Relaxed point defects in CsYSSe (P21/m)

Each is one defect in a periodic cell, named by the atoms that it adds and removes. Nearby atoms may have rearranged, and its site needn't be the most stable one. Unless it was free, the lattice is the bulk crystal's, which may come from another functional.

Y in place of one Se atom (Cs12S12Se11Y13, charge +1, atomic moments summing to 1.2 μB), relaxed in r2SCAN:
48
Lattice="-4.8086 0 -8.2068 0 -12.4998 0 -9.6298 0 8.2134" pbc="T T T"
S -5.418 -7.25 -6.892
S -5.412 -3.185 -6.869
S -5.42 -11.454 -6.841
Cs -4.308 -9.176 -4.476
Cs -4.305 -1.247 -4.481
Cs -4.242 -5.213 -4.204
Cs -7.744 -11.453 -4.053
Cs -7.636 -7.258 -4.016
Cs -7.634 -3.164 -3.999
Y -4.509 -11.44 -1.987
Se -3.047 -7.36 -1.65
Se -3.043 -3.029 -1.652
Se -10.179 -11.463 -1.566
Se -10.157 -7.297 -1.589
Se -10.162 -3.131 -1.586
S -6.538 -5.212 -1.411
S -6.425 -9.562 -1.3
S -6.417 -0.855 -1.3
Y -12.688 -11.462 -0.067
Y -12.671 -7.285 -0.101
Y -1.739 -5.211 -0.112
Y -12.671 -3.139 -0.096
Y -8.983 -9.376 0.026
Y -1.723 -9.368 -0.037
Y -5.403 -7.289 0.02
Y -8.915 -5.214 0.004
Y -5.405 -3.125 0.022
Y -1.726 -1.06 0.015
Y -8.976 -1.049 0.023
Y -5.639 -11.48 0.742
S -7.779 -7.314 1.416
S -7.779 -3.111 1.416
Se -11.425 -9.368 1.492
Se -11.419 -5.214 1.495
Se -4.119 -5.209 1.542
Se -11.423 -1.056 1.489
S -8.093 -11.461 1.653
Se -4.115 -9.302 1.685
Se -4.124 -1.141 1.724
Cs -6.639 -5.215 4.015
Cs -6.73 -9.34 4.142
Cs -10.136 -7.319 4.081
Cs -10.137 -3.111 4.078
Cs -10.342 -11.466 4.207
Cs -6.747 -1.092 4.155
S -9.023 -9.394 6.713
S -9 -5.209 6.66
S -9.047 -1.034 6.728

Y in place of one Se atom (Cs12S12Se11Y13, charge +3, atomic moments summing to 1.2 μB), loosely relaxed in r2SCAN:
48
Lattice="-4.8086 0 -8.2068 0 -12.4998 0 -9.6298 0 8.2134" pbc="T T T"
S -5.628 -11.391 -7.084
S -5.414 -3.146 -6.771
S -5.142 -6.976 -6.674
Cs -4.36 -9.413 -4.319
Cs -7.846 -3.148 -4.198
Cs -4.393 -1.015 -4.16
Cs -7.774 -11.483 -4.091
Cs -4.105 -5.168 -4.101
Cs -7.55 -7.132 -3.988
Se -10.173 -11.511 -1.557
Se -2.966 -7.587 -1.569
Se -10.071 -7.356 -1.608
Se -10.29 -3.272 -1.62
Se -2.989 -3.104 -1.628
S -6.9 -1.317 -1.594
S -6.514 -5.276 -1.444
S -6.246 -9.689 -1.281
Y -3.678 -10.668 -0.382
Y -12.659 -11.475 -0.11
Y -12.469 -7.169 -0.086
Y -12.687 -3.175 -0.052
Y -5.482 -3.214 -0.102
Y -1.574 -1.216 -0.098
Y -8.883 -5.258 -0.004
Y -1.702 -5.15 -0.04
Y -9.297 -1.27 0.028
Y -6.379 -11.968 0.064
Y -9.083 -9.41 0.095
Y -1.185 -8.923 0.138
Y -5.394 -7.293 0.058
Se -4.179 -0.733 1.176
S -7.765 -7.391 1.393
S -7.775 -3.127 1.403
Se -11.491 -9.38 1.54
Se -11.313 -5.17 1.529
Se -4.152 -5.186 1.492
Se -11.613 -1.054 1.592
S -8.294 -11.586 1.667
Se -3.871 -9.107 1.762
Cs -6.603 -9.463 3.998
Cs -6.696 -5.316 4.002
Cs -6.63 -1.097 4.048
Cs -10.108 -7.308 4.091
Cs -10.077 -3.096 4.084
Cs -10.405 -11.418 4.303
S -8.817 -9.288 6.691
S -9.021 -5.212 6.714
S -8.965 -1.058 6.672

Y in place of one Se atom (Cs12S12Se11Y13, charge +5), loosely relaxed in r2SCAN:
48
Lattice="-4.8086 0 -8.2068 0 -12.4998 0 -9.6298 0 8.2134" pbc="T T T"
S -5.468 -11.462 -6.89
S -5.261 -7.092 -6.713
S -5.353 -3.236 -6.708
Cs -4.296 -9.314 -4.602
Cs -4.331 -1.133 -4.219
Cs -7.718 -7.322 -4.091
Cs -4.145 -5.176 -4.105
Cs -7.783 -11.548 -4.05
Cs -7.769 -3.19 -4.048
Se -2.973 -7.57 -1.658
Se -10.215 -11.497 -1.589
Se -10.14 -7.318 -1.62
Se -10.239 -3.186 -1.604
Se -2.967 -3.047 -1.555
S -6.568 -5.234 -1.49
Y -4.082 -9.937 -1.391
S -6.524 -9.564 -1.426
S -6.579 -0.98 -1.409
Y -12.66 -11.539 -0.107
Y -12.538 -7.188 -0.131
Y -12.637 -3.183 -0.066
Y -9.125 -9.401 0.019
Y -8.959 -5.191 -0.01
Y -1.673 -5.125 -0.044
Y -5.467 -3.151 -0.03
Y -9.125 -1.163 -0.003
Y -5.598 -7.113 0.053
Y -1.254 -9.124 0.217
Y -1.594 -1.28 0.158
Y -5.982 -11.814 0.49
Se -4.047 -9.656 1.211
S -7.82 -7.368 1.392
S -7.791 -3.128 1.389
Se -11.475 -9.379 1.488
Se -4.127 -5.28 1.485
Se -11.378 -5.222 1.516
Se -11.507 -1.076 1.542
Se -4.144 -1.07 1.533
S -8.186 -11.521 1.641
Cs -10.067 -7.286 4.046
Cs -6.688 -5.22 4.008
Cs -6.648 -9.398 4.065
Cs -10.119 -3.149 4.086
Cs -6.748 -1.147 4.137
Cs -10.318 -11.512 4.179
S -8.99 -9.367 6.7
S -9.04 -5.221 6.701
S -9.095 -1.082 6.758

Y in place of one Se atom (Cs12S12Se11Y13, charge -1), loosely relaxed in r2SCAN:
48
Lattice="-4.8086 0 -8.2068 0 -12.4998 0 -9.6298 0 8.2134" pbc="T T T"
S -5.33 -11.455 -6.798
S -5.46 -7.308 -6.781
S -5.328 -3.291 -6.757
Cs -4.368 -1.206 -4.521
Cs -4.259 -5.282 -4.151
Cs -4.35 -9.344 -4.142
Cs -7.749 -7.223 -4.078
Cs -7.732 -3.065 -4.102
Cs -7.634 -11.429 -4.046
Se -10.188 -11.413 -1.601
Se -3.041 -7.339 -1.576
Se -10.264 -7.237 -1.559
Se -10.178 -3.098 -1.61
Se -3.031 -3.095 -1.564
S -6.712 -9.219 -1.47
S -6.618 -5.173 -1.481
Y -3.8 -0.239 -1.515
S -6.546 -0.988 -1.418
Y -12.617 -3.137 -0.061
Y -12.638 -11.437 -0.038
Y -1.783 -9.428 0.016
Y -9.015 -9.303 0.022
Y -12.748 -7.286 -0.018
Y -5.492 -7.249 0.005
Y -8.969 -5.176 0.009
Y -1.754 -5.223 -0.034
Y -5.515 -3.175 -0.018
Y -8.923 -0.986 0.002
Y -5.74 -11.218 0.104
Y -1.443 -1.174 0.052
Se -4.119 -0.887 1.304
S -7.981 -11.4 1.549
S -7.844 -7.237 1.466
S -7.821 -3.081 1.451
Se -11.386 -1.028 1.523
Se -11.459 -9.334 1.567
Se -4.234 -9.273 1.612
Se -11.407 -5.198 1.55
Se -4.207 -5.157 1.575
Cs -6.591 -0.984 3.998
Cs -6.72 -9.344 4.078
Cs -10.169 -7.285 4.149
Cs -6.722 -5.172 4.053
Cs -10.228 -11.425 4.179
Cs -10.172 -3.019 4.175
S -9.046 -9.377 6.749
S -9.023 -5.211 6.716
S -8.854 -1.054 6.693

Y in place of one Se atom (Cs12S12Se11Y13, charge +2, atomic moments summing to 0.4 μB), loosely relaxed in r2SCAN:
48
Lattice="-4.8086 0 -8.2068 0 -12.4998 0 -9.6298 0 8.2134" pbc="T T T"
S -5.545 -11.435 -6.999
S -5.412 -3.15 -6.779
S -5.174 -7.006 -6.694
Cs -4.341 -9.392 -4.3
Cs -7.857 -3.162 -4.224
Cs -4.378 -1.04 -4.172
Cs -7.763 -11.489 -4.12
Cs -4.136 -5.168 -4.109
Cs -7.566 -7.15 -3.986
S -6.875 -1.376 -1.656
Se -10.144 -11.499 -1.55
Se -2.968 -7.525 -1.554
Se -10.088 -7.331 -1.603
Se -10.286 -3.25 -1.61
Se -2.973 -3.112 -1.645
S -6.536 -5.268 -1.447
S -6.362 -9.619 -1.261
Y -3.754 -10.665 -0.42
Y -12.64 -11.474 -0.09
Y -12.482 -7.193 -0.064
Y -12.687 -3.173 -0.051
Y -5.458 -3.201 -0.115
Y -1.592 -1.198 -0.087
Y -6.396 -11.996 -0.001
Y -5.403 -7.29 0.049
Y -8.892 -5.245 -0.002
Y -1.712 -5.179 -0.045
Y -9.242 -1.24 0.032
Y -9.035 -9.383 0.098
Y -1.201 -9.017 0.112
Se -4.195 -0.759 1.186
S -7.773 -7.347 1.424
S -7.76 -3.119 1.409
Se -11.325 -5.171 1.541
Se -4.159 -5.188 1.497
Se -11.479 -9.379 1.551
Se -11.581 -1.068 1.584
S -8.276 -11.535 1.682
Se -3.908 -9.112 1.757
Cs -6.601 -9.443 4.005
Cs -6.682 -5.302 4.015
Cs -6.628 -1.071 4.045
Cs -10.114 -7.314 4.103
Cs -10.064 -3.102 4.094
Cs -10.401 -11.433 4.299
S -8.8 -9.309 6.681
S -9.008 -5.228 6.716
S -8.957 -1.053 6.681

Y in place of one Se atom (Cs12S12Se11Y13, charge +4, atomic moments summing to 0.4 μB), relaxed in r2SCAN:
48
Lattice="-4.8086 0 -8.2068 0 -12.4998 0 -9.6298 0 8.2134" pbc="T T T"
S -5.409 -11.48 -6.848
S -5.288 -7.145 -6.767
S -5.391 -3.161 -6.733
Cs -4.251 -9.31 -4.632
Cs -4.297 -1.065 -4.151
Cs -7.766 -11.559 -4.074
Cs -7.719 -7.354 -4.098
Cs -4.206 -5.152 -4.142
Cs -7.762 -3.19 -4.043
Se -10.196 -11.516 -1.594
Se -2.946 -7.429 -1.633
Se -10.141 -7.327 -1.63
Se -10.248 -3.195 -1.589
Se -2.998 -3.081 -1.56
S -6.587 -9.56 -1.452
S -6.593 -5.247 -1.478
Y -4.083 -9.798 -1.432
S -6.648 -1.065 -1.404
Y -12.622 -11.543 -0.089
Y -12.533 -7.211 -0.12
Y -9.098 -9.413 0.008
Y -8.986 -5.215 -0.003
Y -1.686 -5.113 -0.026
Y -12.66 -3.158 -0.04
Y -5.479 -3.173 -0.018
Y -9.117 -1.176 0.013
Y -5.6 -7.115 0.072
Y -1.657 -1.196 0.088
Y -1.256 -9.216 0.153
Y -5.916 -11.824 0.39
Se -4.061 -9.627 1.217
S -7.824 -7.371 1.411
S -7.812 -3.167 1.407
Se -11.435 -9.39 1.496
Se -4.147 -5.279 1.523
Se -11.402 -5.225 1.533
S -8.106 -11.528 1.6
Se -11.493 -1.076 1.566
Se -4.179 -1.103 1.561
Cs -6.62 -9.42 4.044
Cs -6.698 -5.225 4.036
Cs -10.063 -7.298 4.06
Cs -10.138 -3.151 4.106
Cs -6.761 -1.149 4.131
Cs -10.301 -11.506 4.21
S -8.92 -9.372 6.696
S -9.033 -5.217 6.731
S -9.079 -1.071 6.763

Y in place of one Cs atom (Cs11S12Se12Y13, charge +2), loosely relaxed in r2SCAN:
48
Lattice="-4.8086 0 -8.2068 0 -12.4998 0 -9.6298 0 8.2134" pbc="T T T"
S -5.46 -11.454 -6.919
S -5.453 -7.332 -6.795
S -5.456 -3.093 -6.796
Cs -7.758 -11.458 -4.079
Cs -4.449 -9.376 -4.101
Cs -7.775 -7.319 -4.056
Cs -4.36 -5.215 -4.141
Cs -7.775 -3.102 -4.052
Cs -4.455 -1.045 -4.1
Se -2.092 -11.462 -2.476
Se -3.06 -7.29 -1.582
Se -3.059 -3.128 -1.576
Se -10.2 -11.459 -1.476
Se -10.233 -7.267 -1.455
Se -10.237 -3.158 -1.456
S -6.633 -5.215 -1.407
S -6.666 -9.456 -1.333
S -6.662 -0.966 -1.326
Y -1.655 -9.348 -0.154
Y -12.743 -11.464 -0.108
Y -1.65 -1.069 -0.146
Y -9.004 -9.293 0.025
Y -5.474 -7.293 0.02
Y -12.725 -7.202 0.047
Y -1.8 -5.216 0.02
Y -12.726 -3.214 0.05
Y -5.477 -3.136 0.022
Y -9.008 -1.131 0.02
Y -8.927 -5.21 0.111
Y -5.757 -11.456 0.256
Se -4.146 -9.466 1.438
Se -4.151 -0.957 1.434
S -7.814 -7.325 1.507
S -7.819 -3.093 1.508
Se -4.215 -5.213 1.6
Se -11.441 -9.449 1.725
Se -11.414 -5.21 1.659
Se -11.438 -0.974 1.729
S -8.088 -11.464 1.782
Y -10.432 -11.46 3.233
Cs -6.708 -5.211 4.104
Cs -6.594 -9.322 4.162
Cs -10.141 -7.286 4.24
Cs -10.138 -3.123 4.245
Cs -6.6 -1.103 4.168
S -8.848 -9.296 6.793
S -9.028 -5.21 6.81
S -8.85 -1.131 6.79

Y in place of one Cs atom (Cs11S12Se12Y13, charge +1, atomic moments summing to 0.5 μB), relaxed in r2SCAN:
48
Lattice="-4.8086 0 -8.2068 0 -12.4998 0 -9.6298 0 8.2134" pbc="T T T"
S -5.458 -11.458 -6.871
S -5.452 -7.333 -6.795
S -5.458 -3.099 -6.785
Cs -7.782 -11.456 -4.09
Cs -4.418 -9.378 -4.132
Cs -7.788 -7.326 -4.067
Cs -4.357 -5.214 -4.145
Cs -7.804 -3.092 -4.062
Cs -4.443 -1.052 -4.12
Se -2.242 -11.472 -2.317
Se -3.039 -7.289 -1.589
Se -3.041 -3.135 -1.588
Se -10.215 -11.464 -1.485
Se -10.237 -7.282 -1.491
Se -10.246 -3.135 -1.476
S -6.659 -9.423 -1.392
S -6.631 -5.209 -1.429
S -6.662 -0.989 -1.381
Y -1.672 -9.381 -0.152
Y -1.675 -1.046 -0.14
Y -12.719 -11.458 -0.048
Y -5.476 -7.297 -0.005
Y -1.782 -5.217 0.016
Y -5.473 -3.122 0
Y -8.997 -1.099 0.039
Y -9.003 -9.333 0.051
Y -12.686 -7.245 0.07
Y -8.941 -5.214 0.079
Y -12.701 -3.191 0.073
Y -5.769 -11.45 0.19
Se -4.158 -9.458 1.429
Se -4.162 -0.957 1.433
S -7.801 -7.308 1.494
S -7.802 -3.113 1.491
Se -4.215 -5.209 1.581
S -8.063 -11.452 1.664
Se -11.39 -9.428 1.746
Se -11.401 -5.214 1.673
Se -11.397 -0.984 1.761
Y -10.428 -11.477 3.375
Cs -6.662 -9.392 4.128
Cs -6.699 -5.206 4.107
Cs -6.674 -1.028 4.119
Cs -10.101 -7.267 4.248
Cs -10.092 -3.122 4.258
S -8.863 -9.314 6.812
S -8.998 -5.214 6.846
S -8.863 -1.116 6.843

One Cs vacancy (Cs23S24Se24Y24, charge -1), relaxed in r2SCAN:
95
Lattice="9.6298 -8.3332 -8.2134 9.6298 8.3332 -8.2134 2.398 0 16.4169" pbc="T T T"
Cs 16.38 1.041 -12.277
Se 13.841 -3.112 -9.81
Se 13.84 1.041 -9.788
S 17.475 -1.04 -9.664
Y 11.392 -3.14 -8.229
Y 15.115 -1.044 -8.216
Y 11.389 1.041 -8.215
Y 18.622 1.041 -8.222
Y 15.115 3.127 -8.216
Y 11.393 5.222 -8.228
S 9.021 -7.292 -6.79
S 9.032 -3.14 -6.778
S 16.237 -3.131 -6.784
S 9.034 1.041 -6.769
S 16.247 1.041 -6.776
S 9.032 5.223 -6.778
Se 12.657 -5.227 -6.706
Se 12.662 -1.055 -6.646
Se 12.662 3.138 -6.645
Cs 10.289 -5.283 -4.16
Cs 10.158 -1.066 -4.159
Cs 17.341 -1.083 -4.159
Cs 10.158 3.148 -4.159
Cs 10.289 7.366 -4.16
Cs 13.903 -3.306 -4.065
Cs 6.747 -3.152 -4.069
Cs 6.721 1.041 -4.071
Cs 13.923 1.041 -4.068
Cs 6.747 5.234 -4.069
Cs 13.903 5.389 -4.065
Se 4.211 -3.139 -1.596
Se 11.416 -3.124 -1.566
Se 4.201 1.042 -1.608
Se 11.422 1.042 -1.578
Se 18.626 1.041 -1.592
Se 11.416 5.207 -1.566
Se 11.443 -7.292 -1.536
S 7.838 -1.053 -1.471
S 7.838 3.135 -1.47
S 7.846 -5.211 -1.449
S 15.033 -1.05 -1.447
S 15.033 3.133 -1.447
Y 12.691 -5.216 -0.001
Y 8.965 -3.121 -0.008
Y 16.179 -3.133 -0.004
Y 5.468 -1.036 -0.016
Y 12.676 -1.048 0.005
Y 19.908 -1.043 -0.018
Y 1.756 1.041 -0.025
Y 8.954 1.041 -0.025
Y 16.178 1.041 -0.02
Y 5.468 3.119 -0.016
Y 12.676 3.13 0.005
Y 8.965 5.205 -0.008
S 6.607 -3.119 1.429
S 6.609 1.042 1.366
S 13.822 1.041 1.435
S 13.822 -3.113 1.452
Se 3.028 -1.024 1.507
S 13.822 5.196 1.452
Se 10.229 -5.2 1.578
Se 10.209 -1.035 1.573
Se 17.458 -1.033 1.559
Se 10.209 3.117 1.573
Se 17.459 3.116 1.56
Se 10.23 7.283 1.579
Cs 14.947 -5.196 4.046
Cs 11.507 -7.292 4.141
Cs 7.712 -5.168 4.055
Cs 11.481 -3.103 4.143
Cs 14.95 -1.035 4.05
Cs 7.556 -0.931 4.056
Cs 11.477 1.041 4.145
Cs 7.556 3.014 4.056
Cs 14.951 3.118 4.05
Cs 11.482 5.185 4.143
Se 8.999 -3.108 6.632
Se 9.018 1.041 6.648
Se 9 5.191 6.632
S 12.623 -5.201 6.737
S 12.624 7.283 6.738
S 5.42 -1.045 6.823
S 12.638 -1.035 6.763
S 5.42 3.127 6.822
S 12.638 3.118 6.762
Y 10.278 -5.208 8.196
Y 6.549 -3.118 8.21
Y 3.061 -1.035 8.213
Y 10.281 -1.045 8.214
Y 6.553 1.041 8.201
Y 10.281 3.127 8.213
S 4.203 1.041 9.665
Se 7.839 -1.048 9.792
Se 7.839 3.131 9.791
Cs 5.317 -1.054 12.259
